Relaxed point defects in SrNiO2 (Pnma)

Each is one defect in a periodic cell, named by the atoms that it adds and removes. Nearby atoms may have rearranged, and its site needn't be the most stable one. Unless it was free, the lattice is the bulk crystal's, which may come from another functional.

O in place of one Ni atom (Ni15O33Sr16, charge -2), loosely relaxed in r2SCAN:
64
Lattice="0 5.6465 -8.3205 0 5.6465 8.3205 10.0425 5.6465 0" pbc="T T T"
Sr 1.638 7.06 -7.536
O 8.468 11.12 -6.889
Ni 7.207 9.907 -6.21
Ni 9.745 9.905 -6.218
O 0.945 5.521 -5.617
O 5.944 8.66 -5.629
Sr 4.141 7.058 -4.97
Sr 9.072 12.705 -4.993
Sr 6.135 9.94 -3.396
Sr 0.867 4.415 -3.287
O 8.539 11.298 -3.049
O 4.169 11.464 -2.823
O 4.262 5.815 -2.747
O 4.262 8.302 -2.747
O 9.246 8.32 -2.614
Ni 2.929 7.059 -2.161
Ni 5.473 7.058 -2.1
Ni 7.979 7.059 -2.062
Ni 5.331 12.703 -2.083
Ni 7.759 12.704 -2.111
O 1.723 2.66 -1.506
O 1.834 5.705 -1.52
O 6.732 5.795 -1.477
O 6.732 8.321 -1.476
O 1.833 8.412 -1.521
O 6.483 11.454 -1.353
O 6.484 13.952 -1.354
Sr 3.591 4.252 -0.86
Sr 3.591 9.866 -0.862
Sr 8.503 10.061 -0.791
Sr 8.504 15.348 -0.792
O 8.863 12.705 -0.648
Sr 1.198 7.058 0.375
Sr 6.642 7.057 0.756
Sr 6.756 12.705 0.849
O 3.436 2.97 1.444
O 3.408 5.452 1.405
O 8.468 8.642 1.432
O 3.405 8.663 1.403
O 3.435 11.145 1.444
O 8.472 11.108 1.647
O 8.476 14.3 1.644
Ni 4.688 4.236 2.015
Ni 4.687 9.877 2.014
Ni 2.197 4.223 2.091
Ni 2.197 9.894 2.091
Ni 7.205 9.852 2.112
Ni 9.743 9.858 2.102
O 5.908 5.514 2.62
O 5.906 8.599 2.62
O 0.944 2.95 2.704
O 0.955 5.457 2.722
O 0.955 8.661 2.723
O 5.942 11.099 2.691
Sr 3.962 7.058 3.214
Sr 9.274 12.706 3.441
Sr 6.136 9.821 4.924
Sr 0.869 4.057 5.031
O 8.541 8.462 5.272
O 4.171 8.298 5.498
O 9.246 11.445 5.707
Ni 2.923 7.058 6.136
Ni 0.451 7.059 6.284
O 1.722 5.811 6.814

O in place of one Ni atom (Ni15O33Sr16, charge -4), loosely relaxed in r2SCAN:
64
Lattice="0 5.6465 -8.3205 0 5.6465 8.3205 10.0425 5.6465 0" pbc="T T T"
Sr 1.61 7.051 -7.536
O 8.465 11.13 -6.899
Ni 7.18 9.94 -6.2
Ni 9.734 9.922 -6.213
O 0.953 5.53 -5.625
O 5.93 8.677 -5.633
Sr 4.189 7.05 -4.994
Sr 9.04 12.698 -4.967
Sr 6.211 10.002 -3.378
Sr 0.829 4.409 -3.308
O 8.598 11.229 -3.107
O 4.282 5.804 -2.767
O 4.283 8.301 -2.767
O 4.131 11.452 -2.815
O 9.236 8.313 -2.627
Ni 7.703 12.697 -2.263
Ni 2.957 7.053 -2.186
Ni 5.49 7.053 -2.112
Ni 7.974 7.055 -2.072
Ni 5.296 12.699 -2.042
O 1.688 2.667 -1.482
O 1.869 5.688 -1.549
O 6.736 5.784 -1.484
O 6.734 8.323 -1.484
O 1.867 8.416 -1.549
O 6.489 11.438 -1.365
O 6.489 13.958 -1.362
Sr 3.617 4.213 -0.894
Sr 3.612 9.891 -0.894
Sr 8.592 10.248 -0.785
Sr 8.584 15.155 -0.785
O 9.065 12.7 -0.403
Sr 1.267 7.056 0.395
Sr 6.685 7.055 0.723
Sr 6.853 12.698 0.789
O 3.427 2.962 1.431
O 3.383 5.451 1.39
O 8.47 8.621 1.42
O 3.389 8.653 1.387
O 3.429 11.141 1.432
O 8.438 11.059 1.72
O 8.433 14.338 1.717
Ni 4.671 4.242 2.004
Ni 4.675 9.86 2.004
Ni 2.187 4.208 2.085
Ni 7.184 9.811 2.118
Ni 9.736 9.826 2.112
Ni 2.189 9.894 2.079
O 5.866 5.546 2.6
O 5.871 8.558 2.602
O 0.953 2.922 2.7
O 0.948 5.426 2.739
O 0.947 8.674 2.726
O 5.933 11.073 2.689
Sr 3.965 7.053 3.239
Sr 9.3 12.699 3.415
Sr 6.213 9.749 4.945
Sr 0.826 4.051 5.016
O 8.593 8.523 5.213
O 4.131 8.3 5.506
O 9.236 11.443 5.694
Ni 2.88 7.053 6.134
Ni 0.424 7.055 6.293
O 1.686 5.794 6.838

O in place of one Ni atom (Ni15O33Sr16, charge -3, atomic moments summing to 0.9 μB), loosely relaxed in r2SCAN:
64
Lattice="0 5.6465 -8.3205 0 5.6465 8.3205 10.0425 5.6465 0" pbc="T T T"
Sr 1.622 7.053 -7.538
O 8.463 11.124 -6.893
Ni 7.194 9.92 -6.205
Ni 9.741 9.912 -6.22
O 0.952 5.523 -5.623
O 5.94 8.666 -5.631
Sr 4.175 7.053 -4.983
Sr 9.075 12.699 -4.997
Sr 6.169 9.959 -3.388
Sr 0.851 4.403 -3.3
O 8.571 11.253 -3.096
O 4.278 5.809 -2.752
O 4.277 8.297 -2.753
O 4.164 11.455 -2.815
O 9.243 8.312 -2.617
Ni 2.95 7.053 -2.171
Ni 7.786 12.697 -2.15
Ni 5.489 7.054 -2.101
Ni 7.981 7.054 -2.062
Ni 5.33 12.698 -2.063
O 1.71 2.66 -1.497
O 1.85 5.698 -1.536
O 6.74 5.785 -1.474
O 6.739 8.322 -1.473
O 1.849 8.408 -1.538
O 6.499 11.437 -1.363
O 6.499 13.958 -1.363
Sr 3.603 4.225 -0.88
Sr 3.602 9.879 -0.881
Sr 8.536 10.115 -0.791
Sr 8.535 15.283 -0.791
O 8.954 12.698 -0.57
Sr 1.182 7.053 0.37
Sr 6.663 7.052 0.745
Sr 6.811 12.699 0.82
O 3.435 2.962 1.439
O 3.4 5.447 1.395
O 8.464 8.627 1.427
O 3.4 8.658 1.393
O 3.436 11.142 1.438
O 8.455 11.08 1.676
O 8.457 14.317 1.676
Ni 4.682 4.235 2.011
Ni 4.683 9.868 2.009
Ni 2.194 4.214 2.083
Ni 7.194 9.829 2.114
Ni 9.74 9.838 2.1
Ni 2.194 9.891 2.081
O 5.889 5.528 2.615
O 5.889 8.576 2.616
O 0.951 2.935 2.698
O 0.948 5.436 2.721
O 0.95 8.669 2.721
O 5.941 11.084 2.689
Sr 3.944 7.052 3.226
Sr 9.299 12.7 3.428
Sr 6.168 9.792 4.933
Sr 0.849 4.056 5.02
O 8.569 8.497 5.224
O 4.164 8.294 5.506
O 9.242 11.441 5.703
Ni 2.906 7.051 6.129
Ni 0.441 7.052 6.291
O 1.709 5.798 6.824

Sr in place of one O atom (Ni16O31Sr17, charge +2), loosely relaxed in r2SCAN:
64
Lattice="0 5.6465 -8.3205 0 5.6465 8.3205 10.0425 5.6465 0" pbc="T T T"
Sr 1.74 7.036 -7.684
O 8.372 11.195 -6.717
Ni 9.727 9.954 -6.257
Ni 7.172 9.866 -6.192
O 1.06 5.517 -5.723
O 5.918 8.595 -5.656
Sr 4.195 6.994 -5.017
Sr 0.283 7.501 -4.883
Sr 0.978 4.24 -3.392
Sr 5.945 9.786 -3.339
O 9.211 11.552 -2.825
O 4.148 5.818 -2.731
O 4.153 8.292 -2.75
O 9.182 8.352 -2.663
O 4.2 11.47 -2.694
O 9.228 14.028 -2.742
Ni 2.879 7.072 -2.184
Ni 0.406 7.112 -2.081
Ni 5.391 7.06 -2.101
Ni 7.915 7.096 -2.088
Ni 5.467 12.712 -2.092
Ni 7.986 12.758 -2.068
O 1.699 2.706 -1.531
O 1.638 5.839 -1.521
O 6.667 5.828 -1.497
O 1.676 8.344 -1.515
O 6.756 11.469 -1.524
O 6.715 13.966 -1.459
O 6.641 8.317 -1.443
Sr 3.476 4.264 -0.818
Sr 3.552 9.857 -0.832
Sr 8.551 9.886 -0.756
Sr 6.263 6.991 0.669
Sr 1.617 7.059 0.746
Sr 6.65 12.67 0.798
O 3.544 5.524 1.36
O 3.486 8.593 1.409
O 3.54 11.088 1.398
O 3.342 2.97 1.516
O 8.443 11.1 1.522
O 8.458 14.343 1.498
O 8.654 8.553 1.827
Ni 4.758 9.821 2.024
Ni 2.258 9.87 2.024
Ni 4.641 4.19 2.051
Ni 2.153 4.265 2.132
Ni 9.885 9.986 2.096
Ni 7.3 9.813 2.203
O 0.943 8.681 2.619
O 5.854 5.444 2.744
O 1.025 5.586 2.712
O 5.957 8.548 2.738
O 5.988 11.052 2.666
Sr 3.866 7.03 3.352
Sr 9.136 12.751 3.351
Sr 7.493 6.903 3.545
Sr 5.972 9.925 4.986
Sr 1.051 4.469 5.059
O 4.217 8.307 5.622
O 9.199 11.523 5.667
Ni 2.948 7.093 6.196
Ni 0.402 7.126 6.265
O 1.699 5.869 6.857
Sr 8.508 9.936 7.549

Sr in place of one O atom (Ni16O31Sr17, charge +3, atomic moments summing to 1 μB), loosely relaxed in r2SCAN:
64
Lattice="0 5.6465 -8.3205 0 5.6465 8.3205 10.0425 5.6465 0" pbc="T T T"
Sr 1.725 6.99 -7.691
O 8.368 11.194 -6.693
Ni 7.143 9.88 -6.201
Ni 9.724 9.948 -6.247
O 1.073 5.495 -5.723
O 5.875 8.613 -5.684
Sr 4.214 6.955 -5.019
Sr 0.235 7.428 -4.845
Sr 0.988 4.224 -3.39
Sr 5.935 9.787 -3.347
O 4.142 8.288 -2.77
O 9.21 11.552 -2.832
O 4.147 5.813 -2.735
O 9.184 8.345 -2.669
O 4.195 11.475 -2.713
O 9.222 14.032 -2.728
Ni 2.875 7.068 -2.19
Ni 0.4 7.109 -2.071
Ni 5.383 7.063 -2.101
Ni 7.907 7.099 -2.088
Ni 5.464 12.715 -2.106
Ni 7.98 12.761 -2.073
O 1.697 2.702 -1.518
O 1.633 5.838 -1.511
O 6.657 5.835 -1.49
O 1.677 8.339 -1.508
O 6.635 8.329 -1.462
O 6.749 11.471 -1.535
O 6.708 13.964 -1.457
Sr 3.478 4.263 -0.844
Sr 3.576 9.857 -0.838
Sr 8.553 9.894 -0.803
Sr 6.315 7.043 0.652
Sr 1.597 7.1 0.74
Sr 6.661 12.666 0.785
O 3.484 5.506 1.373
O 3.515 8.591 1.401
O 3.559 11.074 1.401
O 3.3 2.969 1.543
O 8.49 11.084 1.502
O 8.436 14.353 1.516
O 8.708 8.556 1.831
Ni 4.797 9.816 2.013
Ni 2.274 9.857 2.027
Ni 4.602 4.207 2.066
Ni 2.167 4.307 2.133
Ni 9.91 9.986 2.108
Ni 7.347 9.813 2.205
O 0.947 8.671 2.615
O 5.821 5.461 2.713
O 5.999 8.557 2.733
O 6.033 11.05 2.651
O 1.024 5.588 2.756
Sr 3.86 7.077 3.362
Sr 9.123 12.765 3.368
Sr 7.491 6.894 3.553
Sr 6.001 9.928 4.991
Sr 1.016 4.46 5.109
O 4.212 8.314 5.614
O 9.19 11.523 5.673
Ni 2.946 7.092 6.193
Ni 0.401 7.122 6.27
O 1.703 5.864 6.852
Sr 8.49 9.941 7.556

Sr in place of one O atom (Ni16O31Sr17, charge +1, atomic moments summing to 1.1 μB), loosely relaxed in r2SCAN:
64
Lattice="0 5.6465 -8.3205 0 5.6465 8.3205 10.0425 5.6465 0" pbc="T T T"
Sr 1.758 7.048 -7.676
O 8.408 11.181 -6.715
Ni 9.746 9.939 -6.256
Ni 7.199 9.879 -6.161
O 1.061 5.512 -5.711
O 5.923 8.626 -5.637
Sr 4.181 7.042 -5.039
Sr 0.282 7.524 -4.877
Sr 0.926 4.245 -3.394
Sr 5.951 9.802 -3.334
O 4.124 5.821 -2.78
O 9.182 11.528 -2.779
O 4.131 8.3 -2.75
O 4.171 11.452 -2.688
O 9.205 14.011 -2.727
O 9.158 8.34 -2.647
Ni 2.862 7.065 -2.189
Ni 0.382 7.092 -2.062
Ni 5.366 7.058 -2.129
Ni 7.883 7.09 -2.073
Ni 5.438 12.705 -2.11
Ni 7.95 12.747 -2.081
O 1.683 2.704 -1.541
O 1.629 5.823 -1.527
O 6.627 5.819 -1.509
O 1.661 8.316 -1.477
O 6.718 11.471 -1.506
O 6.679 13.968 -1.484
O 6.599 8.307 -1.442
Sr 3.489 4.258 -0.851
Sr 3.526 9.853 -0.817
Sr 8.502 9.853 -0.7
Sr 5.973 6.967 0.655
Sr 1.661 6.97 0.765
Sr 6.633 12.7 0.805
O 3.815 5.673 1.135
O 3.455 2.99 1.419
O 3.5 8.592 1.416
O 3.534 11.089 1.403
O 8.44 11.174 1.473
O 8.464 14.34 1.512
O 8.686 8.596 1.852
Ni 4.708 4.257 1.982
Ni 4.773 9.832 2.02
Ni 2.264 9.863 2.032
Ni 9.96 10.03 2.11
Ni 7.336 9.858 2.2
Ni 2.237 4.091 2.275
O 0.964 8.655 2.619
O 5.978 8.574 2.713
O 5.986 11.081 2.655
O 5.897 5.475 2.775
O 1.235 5.572 2.879
Sr 3.767 6.943 3.346
Sr 9.18 12.704 3.343
Sr 7.547 6.964 3.464
Sr 5.948 9.919 4.951
Sr 1.031 4.453 5.109
O 4.186 8.289 5.574
O 9.176 11.517 5.693
Ni 2.924 7.083 6.193
Ni 0.38 7.119 6.286
O 1.683 5.867 6.881
Sr 8.455 9.946 7.561

Ni in place of one O atom (Ni17O31Sr16, charge -2, atomic moments summing to 4.2 μB), relaxed in r2SCAN:
64
Lattice="0 5.6465 -8.3205 0 5.6465 8.3205 10.0425 5.6465 0" pbc="T T T"
Sr 1.692 6.958 -7.698
O 8.337 11.147 -6.914
Ni 9.735 9.912 -6.349
Ni 7.168 9.868 -6.21
O 5.865 8.645 -5.597
O 1.138 6.057 -5.271
Ni 1.135 7.907 -5.316
Sr 4.027 7.02 -4.995
Sr 8.593 12.591 -4.924
Sr 0.908 4.339 -3.424
Sr 5.934 9.864 -3.368
O 4.123 11.465 -2.756
O 4.108 5.817 -2.703
O 4.117 8.306 -2.711
O 9.113 8.325 -2.711
O 9.085 11.463 -2.63
O 9.066 13.956 -2.633
Ni 2.832 7.074 -2.117
Ni 5.349 7.065 -2.076
Ni 7.853 7.076 -2.12
Ni 5.344 12.704 -2.077
Ni 0.303 7.077 -2.028
Ni 7.824 12.705 -2.036
O 1.617 2.679 -1.571
O 1.589 5.838 -1.458
O 6.614 5.82 -1.481
O 1.597 8.318 -1.456
O 6.611 8.32 -1.473
O 6.578 11.44 -1.447
O 6.571 13.954 -1.433
Sr 3.413 4.266 -0.822
Sr 3.486 9.865 -0.837
Sr 8.471 9.88 -0.749
Sr 1.656 7.115 0.846
Sr 6.432 7.062 0.765
Sr 6.471 12.663 0.836
O 3.564 5.586 1.322
O 3.591 8.6 1.333
O 3.635 11.193 1.306
O 3.454 3.002 1.394
O 8.392 11.148 1.419
O 8.297 14.215 1.412
O 8.423 8.575 1.476
Ni 4.671 4.271 2.037
Ni 4.768 9.878 2.017
Ni 2.159 4.18 2.126
Ni 9.829 9.726 2.097
Ni 7.266 9.87 2.148
Ni 2.241 10.006 2.105
O 0.944 5.436 2.789
O 5.944 5.512 2.752
O 5.991 8.609 2.759
O 0.951 8.685 2.76
O 5.978 11.113 2.76
Sr 4.058 7.093 3.301
Sr 9.134 12.719 3.264
Sr 0.852 4.238 5.009
Sr 5.965 9.893 4.97
O 4.134 8.322 5.584
O 9.106 11.48 5.617
Ni 2.857 7.076 6.119
Ni 0.328 7.084 6.202
O 1.624 5.823 6.741
Sr 8.41 9.875 7.568

Ni in place of one O atom (Ni17O31Sr16, charge -1, atomic moments summing to 3.1 μB), relaxed in r2SCAN:
64
Lattice="0 5.6465 -8.3205 0 5.6465 8.3205 10.0425 5.6465 0" pbc="T T T"
O 8.33 11.173 -6.923
Ni 9.728 9.975 -6.297
Ni 7.182 9.881 -6.212
O 5.885 8.66 -5.608
O 1.069 5.866 -5.421
Ni 1.145 7.773 -5.3
Sr 4.081 7.072 -4.988
Sr 8.544 12.604 -4.917
Sr 0.901 4.336 -3.388
Sr 5.959 9.875 -3.358
O 4.111 5.831 -2.717
O 4.121 8.321 -2.698
O 9.125 8.326 -2.723
O 4.135 11.465 -2.74
O 9.092 11.469 -2.637
O 9.075 13.958 -2.64
Ni 2.836 7.08 -2.118
Ni 5.354 7.072 -2.077
Ni 7.862 7.077 -2.135
Ni 5.355 12.71 -2.068
Ni 0.312 7.08 -2.04
Ni 7.834 12.712 -2.036
O 1.627 2.684 -1.584
O 1.596 5.839 -1.462
O 6.621 5.821 -1.501
O 6.621 8.319 -1.477
O 1.601 8.317 -1.438
O 6.59 11.45 -1.435
O 6.584 13.963 -1.436
Sr 3.446 4.273 -0.835
Sr 3.471 9.875 -0.84
Sr 8.467 9.879 -0.751
Sr 1.668 1.37 0.588
Sr 6.47 7.045 0.746
Sr 1.61 7.053 0.838
Sr 6.537 12.692 0.828
O 3.548 5.59 1.328
O 3.474 2.999 1.386
O 8.42 11.136 1.436
O 3.517 11.176 1.387
O 8.345 14.241 1.432
O 8.414 8.57 1.481
O 3.408 8.697 1.462
Ni 4.679 4.28 2.029
Ni 4.725 9.896 2.036
Ni 2.166 4.127 2.148
Ni 9.83 9.683 2.112
Ni 7.253 9.87 2.126
Ni 2.212 10.009 2.119
O 5.949 5.517 2.746
O 5.95 8.619 2.713
O 0.992 8.739 2.741
O 5.962 11.118 2.716
O 0.952 5.389 2.803
Sr 4.06 7.067 3.319
Sr 9.158 12.713 3.274
Sr 0.865 4.224 5.016
Sr 5.971 9.897 4.959
O 4.145 8.32 5.58
O 9.118 11.482 5.604
Ni 2.869 7.077 6.12
Ni 0.338 7.083 6.188
O 1.632 5.823 6.743
Sr 8.427 9.888 7.56

Ni in place of one O atom (Ni17O31Sr16, charge +1, atomic moments summing to 1 μB), loosely relaxed in r2SCAN:
64
Lattice="0 5.6465 -8.3205 0 5.6465 8.3205 10.0425 5.6465 0" pbc="T T T"
O 8.383 11.177 -6.861
Ni 9.709 10.027 -6.256
Ni 7.2 9.896 -6.203
O 0.929 5.754 -5.597
O 5.948 8.64 -5.63
Ni 1.065 7.659 -5.2
Sr 4.166 7.051 -4.971
Sr 8.34 12.663 -4.859
Sr 0.916 4.322 -3.367
Sr 5.985 9.866 -3.342
O 4.132 5.822 -2.704
O 4.142 8.309 -2.704
O 9.154 8.326 -2.711
O 4.18 11.462 -2.709
O 9.111 11.477 -2.663
O 9.098 13.967 -2.652
Ni 0.343 7.083 -2.091
Ni 2.856 7.074 -2.135
Ni 5.373 7.065 -2.064
Ni 7.886 7.079 -2.121
Ni 5.399 12.706 -2.031
Ni 7.875 12.713 -2
O 1.663 2.687 -1.587
O 1.613 5.84 -1.48
O 6.647 5.823 -1.488
O 1.621 8.314 -1.462
O 6.641 8.317 -1.476
O 6.639 11.448 -1.4
O 6.63 13.959 -1.388
Sr 3.478 4.265 -0.825
Sr 3.522 9.855 -0.832
Sr 8.503 9.863 -0.764
Sr 1.721 1.376 0.572
Sr 6.521 7.06 0.726
Sr 1.58 7.045 0.816
Sr 6.637 12.681 0.848
O 3.449 2.957 1.44
O 3.509 11.145 1.434
O 3.395 5.451 1.495
O 8.443 8.556 1.49
O 3.38 8.678 1.507
O 8.503 11.059 1.526
O 8.504 14.348 1.518
Ni 2.155 4.094 2.144
Ni 4.683 4.224 2.056
Ni 9.775 9.712 2.11
Ni 7.246 9.83 2.136
Ni 4.725 9.864 2.061
Ni 2.203 9.996 2.1
O 0.92 5.32 2.726
O 5.94 5.497 2.713
O 5.966 8.583 2.721
O 0.911 8.791 2.683
O 5.979 11.089 2.705
Sr 9.164 12.703 3.344
Sr 4.089 7.047 3.354
Sr 0.896 4.266 5.05
Sr 5.986 9.892 4.983
O 4.187 8.31 5.609
O 9.15 11.483 5.628
Ni 2.907 7.073 6.127
Ni 0.37 7.089 6.203
O 1.664 5.825 6.758
Sr 8.449 9.908 7.546
